Relaxed structures: FeSn2 with Au on 4 of 8 Fe sites and Pb on 8 of 16 Sn sites

The cell and atoms relaxed within their starting symmetry. The learned potential PET-MAD chose the sites of any additives.

The crystal (Au2Fe2Pb4Sn4), relaxed in r2SCAN:
{"group": "Pma2", "cell": {"a": 5.563, "b": 7.09, "c": 7.044}, "sites": [["Au", "2a", 0, 0, 0.0143], ["Fe", "2b", 0, 0.5, 0.504], ["Pb", "2c", 0.25, 0.1638, 0.6421], ["Pb", "2c", 0.25, 0.3576, 0.1659], ["Sn", "2c", 0.25, 0.6416, 0.8182], ["Sn", "2c", 0.25, 0.8158, 0.3555]]}
